Relaxed crystal structures

CaVN2 (P4/nmm), relaxed in r2SCAN:
{"group": "P4/nmm", "origin": 2, "cell": {"a": 3.732, "c": 7.373}, "sites": [["Ca", "2c", 0.25, 0.25, 0.8382], ["V", "2c", 0.25, 0.25, 0.4024], ["N", "2c", 0.25, 0.25, 0.1628], ["N", "2b", 0.75, 0.25, 0.5]]}

KCrN2 (R32), relaxed in r2SCAN:
{"group": "R32", "cell": {"a": 5.549, "c": 13.843}, "sites": [["K", "6c", 0, 0, 0.3716], ["Cr", "6c", 0, 0, 0.1262], ["N", "3a", 0, 0, 0], ["N", "9e", 0.5792, 0, 0.5]]}

BaNbN2 (P4/nmm), relaxed in r2SCAN:
{"group": "P4/nmm", "origin": 2, "cell": {"a": 4.094, "c": 8.281}, "sites": [["Ba", "2c", 0.25, 0.25, 0.8446], ["Nb", "2c", 0.25, 0.25, 0.4213], ["N", "2c", 0.25, 0.25, 0.1985], ["N", "2b", 0.75, 0.25, 0.5]]}

NiTaN2 (R-3m), relaxed in r2SCAN:
{"group": "R-3m", "cell": {"a": 3.117, "c": 17.49}, "sites": [["Ni", "3a", 0, 0, 0], ["Ta", "3b", 0, 0, 0.5], ["N", "6c", 0, 0, 0.1057]]}

MgVN2 (P2/c), relaxed in r2SCAN:
{"group": "P2/c", "cell": {"a": 5.289, "b": 2.958, "c": 5.113, "beta": 109.02}, "sites": [["Mg", "2e", 0, 0.2341, 0.25], ["V", "2f", 0.5, 0.6784, 0.25], ["N", "4g", 0.2685, 0.2615, 0.0076]]}

MgVN2 (R-3m), no spin, relaxed in r2SCAN:
{"group": "R-3m", "cell": {"a": 2.909, "c": 14.99}, "sites": [["Mg", "3a", 0, 0, 0], ["V", "3b", 0, 0, 0.5], ["N", "6c", 0, 0, 0.2436]]}

MgVN2 (R-3m), relaxed in PBEsol:
{"group": "R-3m", "cell": {"a": 2.889, "c": 14.964}, "sites": [["Mg", "3a", 0, 0, 0], ["V", "3b", 0, 0, 0.5], ["N", "6c", 0, 0, 0.2435]]}

ScVN2 (R-3m), relaxed in r2SCAN:
{"group": "R-3m", "cell": {"a": 3.051, "c": 14.964}, "sites": [["Sc", "3a", 0, 0, 0], ["V", "3b", 0, 0, 0.5], ["N", "6c", 0, 0, 0.2455]]}

ScVN2 (I41/amd), relaxed in PBEsol:
{"group": "I4_1/amd", "origin": 1, "cell": {"a": 4.275, "c": 8.473}, "sites": [["V", "4a", 0, 0, 0], ["Sc", "4b", 0, 0, 0.5], ["N", "8e", 0, 0, 0.2439]]}

ScVN2 (Fd-3m), relaxed in PBEsol:
{"group": "Fd-3m", "origin": 2, "cell": {"a": 8.491}, "sites": [["Sc", "16c", 0, 0, 0], ["V", "16d", 0.5, 0.5, 0.5], ["N", "32e", 0.2558, 0.2558, 0.2558]]}

ScVN2 (Fd-3m), relaxed in r2SCAN:
{"group": "Fd-3m", "origin": 2, "cell": {"a": 8.633}, "sites": [["Sc", "16c", 0, 0, 0], ["V", "16d", 0.5, 0.5, 0.5], ["N", "32e", 0.2546, 0.2546, 0.2546]]}

MgCrN2 (R-3m), relaxed in PBEsol:
{"group": "R-3m", "cell": {"a": 2.869, "c": 14.869}, "sites": [["Mg", "3a", 0, 0, 0], ["Cr", "3b", 0, 0, 0.5], ["N", "6c", 0, 0, 0.2425]]}
